Relaxed point defects in Zn4BeS5 (I-4m2)

Each is one defect in a periodic cell, named by the atoms that it adds and removes. Nearby atoms may have rearranged, and its site needn't be the most stable one. Unless it was free, the lattice is the bulk crystal's, which may come from another functional.

In in place of one Zn atom (Be9InS45Zn35, charge -1), relaxed in HSE06:
90
Lattice="11.1786 0 0 0 11.1786 0 5.5893 5.5893 13.3127" pbc="T T T"
Be 11.179 7.481 0.028
Be 11.18 11.158 0.042
S 3.775 1.915 1.006
S 7.403 1.917 1.006
S 11.182 1.904 1.075
S 3.731 5.601 1.082
S 7.45 5.6 1.082
S 11.181 5.616 1.11
S 3.746 9.3 1.073
S 7.43 9.299 1.07
S 11.178 9.323 1.149
Zn 1.921 2.005 2.391
Zn 9.264 2.007 2.385
Zn 5.59 1.864 2.479
Zn 1.876 5.634 2.504
Zn 5.592 5.608 2.487
Zn 9.308 5.633 2.502
Zn 5.59 9.328 2.494
Zn 1.904 9.361 2.514
Zn 9.272 9.358 2.509
S 2.154 11.338 3.667
S 9.014 11.339 3.653
S 5.592 3.737 3.865
S 1.861 3.769 3.878
S 9.322 3.768 3.876
S 1.874 7.475 3.901
S 5.594 7.462 3.89
S 9.311 7.475 3.897
S 5.589 11.185 3.875
In 11.169 10.404 4.895
Zn 11.181 3.554 5.288
Zn 3.727 3.743 5.253
Zn 7.458 3.743 5.253
Zn 11.182 7.436 5.329
Zn 3.73 7.468 5.281
Zn 7.459 7.468 5.279
Zn 3.755 11.221 5.279
Zn 7.425 11.22 5.278
S 11.179 5.457 6.636
S 11.176 12.808 6.553
S 3.727 5.6 6.662
S 7.452 5.599 6.662
S 3.713 9.34 6.666
S 7.469 9.34 6.664
S 3.729 13.076 6.665
S 7.445 13.075 6.666
S 11.185 8.862 7.17
Zn 5.589 5.609 8.049
Zn 9.335 5.563 8.04
Zn 13.021 5.562 8.041
Zn 5.592 9.332 8.032
Zn 9.377 13.004 7.972
Zn 12.976 13.002 7.971
Zn 5.586 13.076 8.05
Zn 9.226 9.248 8.194
Zn 13.139 9.248 8.203
S 5.591 7.472 9.44
S 5.589 11.199 9.42
S 9.283 11.191 9.439
S 13.073 11.192 9.441
S 5.589 14.931 9.445
S 9.317 14.858 9.409
S 13.038 14.856 9.408
S 13.114 7.347 9.535
S 9.244 7.35 9.531
Zn 11.177 7.441 10.802
Zn 7.436 11.208 10.823
Zn 11.177 11.197 10.762
Zn 14.92 11.208 10.824
Zn 7.466 14.902 10.812
Zn 11.178 14.893 10.793
Zn 14.889 14.901 10.812
Zn 7.404 7.426 10.888
Zn 14.956 7.424 10.889
S 11.179 9.347 12.144
S 11.179 5.57 12.195
S 7.444 9.342 12.206
S 14.917 9.341 12.206
S 11.179 13.033 12.189
S 7.443 13.056 12.227
S 14.914 13.056 12.227
S 7.436 5.56 12.251
S 14.925 5.558 12.252
Be 9.327 5.585 13.3
Be 13.031 5.586 13.299
Be 5.591 9.349 13.309
Be 9.342 9.346 13.259
Be 13.017 9.346 13.258
Be 9.328 13.048 13.298
Be 13.027 13.047 13.298

N in place of one S atom (Be9NS44Zn36, charge +1), loosely relaxed in r2SCAN:
90
Lattice="11.1786 0 0 0 11.1786 0 5.5893 5.5893 13.3127" pbc="T T T"
Be 7.531 3.717 0.034
Be 3.826 3.774 0
Be 7.447 7.435 0.014
Be 3.753 7.494 0.013
Be 7.397 11.136 0.028
Be 3.772 0.123 0.13
Be 11.131 7.458 0.074
Be 10.954 11.19 0.113
N 0.624 1.443 0.409
S 7.458 1.845 1.145
S 3.746 5.63 1.116
S 7.474 5.577 1.128
S 11.201 5.65 1.123
S 7.415 9.3 1.142
S 3.701 9.377 1.12
S 3.81 1.956 1.171
S 11.129 9.339 1.15
Zn 1.724 1.78 2.199
Zn 1.84 5.62 2.49
Zn 5.601 5.611 2.509
Zn 9.374 5.647 2.473
Zn 1.835 9.309 2.519
Zn 5.552 9.326 2.532
Zn 9.273 9.274 2.528
Zn 5.597 1.894 2.6
Zn 8.885 1.868 2.874
S 1.787 3.64 3.727
S 1.805 11.23 3.802
S 5.583 3.766 3.927
S 9.309 3.787 3.926
S 1.862 7.463 3.903
S 5.578 7.467 3.904
S 9.301 7.453 3.934
S 9.302 11.134 3.947
S 5.579 11.185 3.921
Zn 3.628 3.696 5.183
Zn 3.659 11.19 5.224
Zn 11.229 3.703 5.256
Zn 7.426 3.765 5.325
Zn 3.712 7.458 5.277
Zn 7.433 7.478 5.28
Zn 11.184 7.461 5.276
Zn 7.413 11.159 5.336
Zn 11.211 11.197 5.29
S 3.69 5.559 6.607
S 11.19 5.574 6.632
S 3.714 9.337 6.637
S 3.685 13.041 6.622
S 7.433 5.623 6.676
S 7.443 9.313 6.699
S 11.185 9.331 6.659
S 11.197 13.045 6.678
S 7.44 13.054 6.676
Zn 5.543 5.614 7.994
Zn 9.323 5.612 7.991
Zn 13.04 5.576 8.029
Zn 5.558 9.328 8.042
Zn 9.329 9.347 8.043
Zn 13.046 9.324 8.039
Zn 5.532 13.035 8
Zn 9.33 13.044 8.029
Zn 13.058 13.016 8.083
S 5.575 7.447 9.419
S 9.355 7.448 9.398
S 13.036 7.443 9.403
S 5.597 11.196 9.429
S 9.331 11.206 9.439
S 5.508 14.924 9.399
S 9.322 14.943 9.418
S 13.016 14.905 9.437
S 13.103 11.151 9.471
Zn 7.406 14.55 10.52
Zn 7.494 7.551 10.704
Zn 14.87 7.415 10.791
Zn 11.199 7.464 10.811
Zn 7.45 11.236 10.813
Zn 11.213 11.186 10.807
Zn 11.176 14.914 10.84
Zn 14.854 14.861 10.844
Zn 14.975 11.099 10.892
S 11.131 5.61 12.219
S 14.809 5.568 12.216
S 11.268 9.323 12.201
S 7.563 9.365 12.156
S 14.891 13.011 12.219
S 7.442 13.103 12.231
S 11.181 13.05 12.206
S 15.052 9.18 12.285
S 7.282 6.092 12.576
Be 5.847 8.565 13.068

N in place of one S atom (Be9NS44Zn36, charge +3), loosely relaxed in r2SCAN:
90
Lattice="11.1786 0 0 0 11.1786 0 5.5893 5.5893 13.3127" pbc="T T T"
Be 7.461 3.724 0.002
Be 3.733 7.442 0.005
S 3.735 1.849 1.113
S 11.199 1.864 1.139
S 3.703 5.567 1.122
S 7.43 5.613 1.097
S 11.181 5.604 1.105
S 3.743 9.307 1.126
S 7.429 9.327 1.104
S 11.255 9.328 1.101
S 7.476 1.858 1.16
Zn 9.349 8.967 2.207
Zn 1.898 1.86 2.508
Zn 5.589 1.867 2.509
Zn 9.351 2.067 2.506
Zn 1.847 5.537 2.522
Zn 5.572 5.593 2.492
Zn 9.301 5.703 2.46
Zn 1.917 9.257 2.541
Zn 5.585 9.305 2.532
S 1.77 3.672 3.925
S 5.502 3.734 3.875
S 9.2 3.911 3.873
S 1.883 7.402 3.903
S 5.595 7.442 3.889
S 9.33 7.541 3.935
S 1.936 11.152 3.897
S 5.686 11.176 3.9
S 9.509 11.963 4.636
Zn 11.039 3.444 5.246
Zn 3.655 3.741 5.272
Zn 7.335 3.834 5.269
Zn 11.232 7.313 5.284
Zn 3.753 7.436 5.28
Zn 7.424 7.512 5.286
Zn 3.823 11.133 5.27
Zn 11.521 11.064 5.474
Zn 7.381 11.268 5.45
N 10.382 12.795 5.874
S 11.162 5.388 6.605
S 3.653 13.018 6.635
S 3.725 5.578 6.658
S 7.432 5.658 6.667
S 11.223 9.207 6.692
S 3.767 9.297 6.658
S 7.471 9.349 6.685
S 7.284 13.184 6.702
Zn 9.37 12.943 7.701
Zn 9.328 5.542 8.026
Zn 13.023 5.561 7.995
Zn 5.582 5.612 8.06
Zn 13.115 9.235 8.051
Zn 5.611 9.322 8.071
Zn 9.339 9.276 8.071
Zn 5.496 13.085 8.11
Zn 13.426 13.01 8.378
S 9.362 11.214 9.303
S 9.358 14.774 9.269
S 9.331 7.4 9.405
S 13.042 7.39 9.42
S 5.596 7.464 9.439
S 5.587 11.192 9.43
S 13.045 11.093 9.454
S 5.576 14.94 9.457
S 13.03 14.923 9.461
Zn 7.51 11.189 10.742
Zn 7.524 14.869 10.729
Zn 7.482 7.44 10.805
Zn 11.186 7.435 10.808
Zn 14.912 7.448 10.802
Zn 14.935 11.145 10.848
Zn 11.14 11.168 10.802
Zn 11.114 14.889 10.791
Zn 14.92 14.939 10.855
S 7.479 5.557 12.162
S 11.183 5.568 12.192
S 14.916 5.607 12.224
S 7.474 9.325 12.162
S 11.185 9.301 12.187
S 14.915 9.29 12.215
S 7.491 13.031 12.161
S 11.167 13.029 12.179
S 14.917 13.041 12.195
Be 5.62 5.611 13.289
Be 13.057 5.615 13.308
Be 5.616 9.317 13.298
Be 9.326 9.303 13.3
Be 5.646 13.031 13.266
Be 13.022 13.041 13.272
Be 9.327 16.76 13.307

N in place of one S atom (Be9NS44Zn36, charge +2, atomic moments summing to 0.7 μB), loosely relaxed in r2SCAN:
90
Lattice="11.1786 0 0 0 11.1786 0 5.5893 5.5893 13.3127" pbc="T T T"
Be 0.006 3.691 0.014
Be 7.472 3.674 0.028
Be 0.007 7.468 0
Be 7.465 7.467 0
Be 3.76 7.749 0.022
Be 7.427 11.153 0.002
S 3.738 1.826 1.14
S 7.461 1.832 1.125
S 11.173 1.854 1.109
S 7.489 5.577 1.133
S 11.243 5.581 1.111
S 11.126 9.328 1.101
S 3.652 9.523 1.09
S 7.395 9.273 1.153
S 3.868 6.494 1.823
Zn 5.634 1.725 2.518
Zn 9.324 1.847 2.512
Zn 1.83 1.882 2.501
Zn 9.38 5.54 2.504
Zn 5.47 9.095 2.476
Zn 9.274 9.343 2.505
Zn 1.778 9.437 2.486
Zn 5.904 5.522 2.74
Zn 1.744 5.649 2.672
N 4.774 7.237 3.077
S 5.616 3.638 3.92
S 1.897 3.738 3.893
S 9.347 3.71 3.892
S 9.249 7.436 3.87
S 1.715 7.587 3.911
S 5.592 11.001 3.869
S 1.864 11.237 3.91
S 9.321 11.174 3.896
Zn 3.768 7.363 4.962
Zn 7.452 11.156 5.245
Zn 7.512 3.645 5.289
Zn 3.739 3.68 5.32
Zn 11.202 3.726 5.289
Zn 11.104 7.491 5.336
Zn 3.747 11.141 5.273
Zn 11.178 11.205 5.281
Zn 7.871 7.428 5.632
S 3.781 5.625 6.548
S 3.782 9.195 6.516
S 7.458 5.51 6.686
S 11.174 5.6 6.655
S 7.456 9.337 6.7
S 11.168 9.353 6.678
S 3.746 12.99 6.659
S 7.456 12.986 6.661
S 11.189 13.053 6.664
Zn 13.086 5.6 7.981
Zn 5.537 9.302 8.034
Zn 13.102 9.287 7.968
Zn 9.327 13.041 8.031
Zn 13.055 13.013 8.04
Zn 9.35 5.55 8.091
Zn 5.561 5.575 8.05
Zn 9.343 9.348 8.094
Zn 5.598 13.004 8.051
S 5.57 7.446 9.409
S 9.325 7.451 9.419
S 13.077 7.451 9.382
S 5.603 11.148 9.443
S 13.059 11.139 9.404
S 9.331 11.202 9.44
S 5.593 14.879 9.416
S 9.32 14.876 9.441
S 13.068 14.909 9.378
Zn 7.431 7.442 10.753
Zn 11.228 7.441 10.751
Zn 14.9 7.438 10.815
Zn 7.484 11.201 10.809
Zn 11.192 11.202 10.793
Zn 14.905 11.164 10.805
Zn 7.45 14.889 10.807
Zn 11.215 14.91 10.772
Zn 14.904 14.89 10.796
S 7.422 5.606 12.159
S 11.183 5.602 12.166
S 14.873 5.571 12.196
S 7.498 9.316 12.207
S 11.178 9.321 12.205
S 14.911 9.304 12.214
S 14.91 13.027 12.198
S 11.186 13.058 12.215
S 7.496 13.033 12.255
Be 9.341 8.84 13.011
Be 9.298 5.649 13.242
Be 16.741 5.592 13.285

N in place of one S atom (Be18NS89Zn72, charge -1), loosely relaxed in r2SCAN:
180
Lattice="-11.1786 -11.1786 0 -1.8631 -9.3155 13.3127 -14.9048 7.4524 0" pbc="T T T"
Be -18.626 -7.454 0.01
Be -14.889 -7.48 0.007
Be -11.178 -3.781 0.036
Be -22.368 -3.699 0.005
Be -18.634 -3.725 0.005
Be -14.902 -3.738 0.013
Be -7.456 -3.74 0.013
Be -3.723 -3.712 0.012
Be -22.37 -0.03 0.008
Be -18.636 0.003 0.009
Be -14.905 0.006 0.012
Be -11.178 -0.007 0.015
Be -7.449 -0.002 0.012
Be -3.713 0.029 0.006
Be -11.178 3.737 0.017
Be -14.904 3.78 0.038
Be -11.177 -10.742 0.182
Be -11.178 -7.894 0.181
N -11.179 -9.317 1.031
S -14.86 -9.315 1.138
S -22.362 -5.583 1.127
S -18.631 -5.588 1.125
S -14.894 -5.595 1.125
S -11.177 -5.647 1.121
S -7.463 -5.597 1.127
S -22.397 -1.866 1.139
S -18.647 -1.862 1.127
S -14.912 -1.862 1.128
S -11.184 -1.875 1.128
S -7.456 -1.868 1.128
S -3.721 -1.854 1.126
S -18.633 1.868 1.126
S -14.905 1.875 1.128
S -11.177 1.863 1.133
S -7.439 1.862 1.133
S -14.903 5.647 1.123
Zn -12.747 -9.319 2.259
Zn -9.607 -9.313 2.252
Zn -16.724 -9.319 2.509
Zn -24.245 -5.572 2.51
Zn -20.504 -5.583 2.512
Zn -16.755 -5.596 2.504
Zn -13.008 -5.601 2.509
Zn -9.348 -5.602 2.514
Zn -5.604 -5.589 2.511
Zn -20.535 -1.867 2.511
Zn -16.784 -1.86 2.517
Zn -13.047 -1.864 2.518
Zn -9.323 -1.867 2.516
Zn -5.582 -1.857 2.508
Zn -1.836 -1.838 2.508
Zn -16.769 1.878 2.516
Zn -13.047 1.874 2.522
Zn -9.31 1.865 2.521
S -13.016 -11.116 3.831
S -9.349 -11.117 3.825
S -13.008 -7.509 3.824
S -9.347 -7.512 3.827
S -16.76 -11.177 3.899
S -16.752 -7.455 3.895
S -5.601 -7.455 3.894
S -24.214 -7.443 3.9
S -20.485 -7.449 3.9
S -20.506 -3.725 3.9
S -16.77 -3.728 3.893
S -13.045 -3.73 3.897
S -9.315 -3.732 3.898
S -5.586 -3.725 3.895
S -1.86 -3.712 3.896
S -16.772 0.006 3.897
S -13.038 0.002 3.899
S -9.31 -0.003 3.902
Zn -14.86 -11.153 5.238
Zn -11.18 -11.178 5.239
Zn -14.847 -7.471 5.228
Zn -11.18 -7.456 5.24
Zn -7.502 -7.48 5.23
Zn -22.414 -3.703 5.231
Zn -18.619 -11.19 5.286
Zn -26.08 -7.45 5.278
Zn -22.351 -7.443 5.281
Zn -18.613 -7.448 5.278
Zn -18.635 -3.726 5.273
Zn -14.904 -3.731 5.278
Zn -11.18 -3.737 5.275
Zn -7.451 -3.734 5.275
Zn -3.718 -3.719 5.277
Zn -18.642 0 5.277
Zn -14.904 -0.001 5.277
Zn -11.173 -0.003 5.282
S -14.889 -13.023 6.649
S -11.181 -9.315 6.648
S -14.899 -5.607 6.647
S -7.468 -5.61 6.641
S -11.18 -13.033 6.655
S -22.355 -9.311 6.662
S -18.626 -9.316 6.663
S -14.895 -9.31 6.655
S -7.467 -9.318 6.652
S -22.367 -5.565 6.654
S -18.627 -5.584 6.668
S -11.188 -5.601 6.656
S -3.732 -5.585 6.662
S -18.632 -1.862 6.663
S -14.905 -1.864 6.661
S -11.178 -1.87 6.664
S -7.44 -1.873 6.673
S -14.908 1.862 6.664
Zn -16.744 -13.047 8.05
Zn -9.322 -13.045 8.049
Zn -24.22 -9.305 8.047
Zn -16.758 -9.312 8.045
Zn -13.032 -9.311 8.043
Zn -9.331 -9.321 8.041
Zn -5.601 -9.314 8.038
Zn -20.498 -5.567 8.045
Zn -13.048 -5.582 8.049
Zn -9.323 -5.594 8.038
Zn -5.609 -5.588 8.036
Zn -9.312 -1.864 8.048
Zn -13.039 -13.049 8.053
Zn -20.492 -9.311 8.05
Zn -16.758 -5.582 8.052
Zn -1.868 -5.59 8.053
Zn -16.765 -1.854 8.052
Zn -13.044 -1.87 8.051
S -16.744 -14.914 9.441
S -13.041 -14.912 9.444
S -24.21 -11.177 9.418
S -20.483 -11.177 9.43
S -16.756 -11.18 9.43
S -13.037 -11.18 9.433
S -9.309 -11.181 9.435
S -24.245 -7.457 9.446
S -13.046 -7.45 9.433
S -9.325 -7.456 9.427
S -20.502 -7.442 9.428
S -16.768 -7.448 9.435
S -5.605 -7.45 9.417
S -20.47 -3.71 9.446
S -16.761 -3.716 9.441
S -13.058 -3.723 9.448
S -9.314 -3.732 9.428
S -16.769 0.001 9.436
Zn -18.619 -14.913 10.808
Zn -26.062 -11.186 10.81
Zn -22.352 -11.177 10.811
Zn -18.618 -11.177 10.817
Zn -14.894 -11.194 10.821
Zn -11.174 -11.198 10.82
Zn -7.44 -11.171 10.817
Zn -22.371 -7.453 10.814
Zn -11.182 -7.459 10.817
Zn -3.753 -7.452 10.812
Zn -18.639 -7.432 10.819
Zn -14.906 -7.435 10.825
Zn -7.46 -7.449 10.812
Zn -11.179 -3.726 10.815
Zn -14.882 -14.952 10.86
Zn -11.202 -14.963 10.865
Zn -18.603 -3.672 10.859
Zn -14.922 -3.681 10.863
S -18.63 -16.77 12.203
S -14.893 -16.815 12.24
S -11.188 -16.823 12.242
S -14.902 -13.056 12.211
S -11.182 -13.061 12.21
S -26.093 -12.997 12.241
S -22.355 -13.038 12.199
S -18.63 -13.045 12.2
S -7.452 -13.04 12.204
S -22.356 -9.318 12.201
S -18.632 -9.307 12.202
S -14.903 -9.315 12.204
S -11.179 -9.325 12.206
S -7.455 -9.308 12.205
S -3.714 -9.265 12.241
S -18.626 -5.57 12.209
S -14.906 -5.574 12.216
S -11.177 -5.592 12.206
